Relaxed structures: Cu(001) on C-ended W2C(110) (ζ-Fe2N structure)

The metal film is strained to fit the substrate, and the learned potential PET-MAD placed it. DFT then relaxed the substrate's upper half and the film's two nearest planes, with the rest of the film rigid.

The substrate's slab alone (12 C and 24 W atoms), relaxed in r2SCAN+rVV10:
36
Lattice="0 -5.1952 0 7.6788 0 0 0 0 28.3496" pbc="T T F"
C 3.2 -4.058 5.501
C 7.039 -3.735 5.5
W 5.256 -4.722 5.756
W 1.415 -3.071 5.757
W 6.268 -2.126 6.526
W 2.428 -0.471 6.526
W 0.01 -4.768 7.279
W 3.85 -3.025 7.279
W 1.103 -2.272 8.242
W 4.942 -0.327 8.243
C 3.019 -1.313 8.284
C 6.859 -1.285 8.284
W 2.243 -4.761 9.183
W 6.082 -3.032 9.182
W 3.537 -2.176 10.085
W 7.377 -0.422 10.085
W 4.704 -4.753 11.029
C 2.792 -3.893 11.03
C 6.632 -3.9 11.03
W 0.864 -3.04 11.029
W 5.869 -2.195 12.014
C 0.124 -1.329 11.959
C 3.963 -1.269 11.959
W 2.03 -0.403 12.014
W 7.102 -4.774 12.895
W 3.263 -3.019 12.896
W 0.534 -2.229 13.842
W 4.374 -0.369 13.842
W 1.723 -4.731 14.611
W 5.562 -3.062 14.611
C 3.64 -3.89 14.906
C 7.479 -3.903 14.906
W 3.026 -2.02 15.45
W 6.865 -0.578 15.45
C 4.967 -1.386 15.754
C 1.128 -1.213 15.754

The strained film alone (24 Cu atoms), relaxed in r2SCAN+rVV10:
24
Lattice="0 -5.1952 0 7.6788 0 0 0 0 28.3496" pbc="T T F"
Cu 1.705 -4.876 17.903
Cu 4.265 -4.876 17.903
Cu 6.824 -4.876 17.903
Cu 1.705 -2.279 17.903
Cu 4.265 -2.279 17.903
Cu 6.824 -2.279 17.903
Cu 0.426 -3.577 19.57
Cu 2.985 -3.577 19.57
Cu 5.545 -3.577 19.57
Cu 0.425 -0.98 19.57
Cu 2.985 -0.98 19.57
Cu 5.545 -0.98 19.57
Cu 1.707 -4.875 21.303
Cu 4.266 -4.875 21.303
Cu 6.826 -4.875 21.303
Cu 1.707 -2.278 21.303
Cu 4.266 -2.278 21.303
Cu 6.826 -2.278 21.303
Cu 0.427 -3.577 23.084
Cu 2.986 -3.577 23.084
Cu 5.546 -3.577 23.084
Cu 0.427 -0.979 23.084
Cu 2.986 -0.979 23.084
Cu 5.546 -0.979 23.084
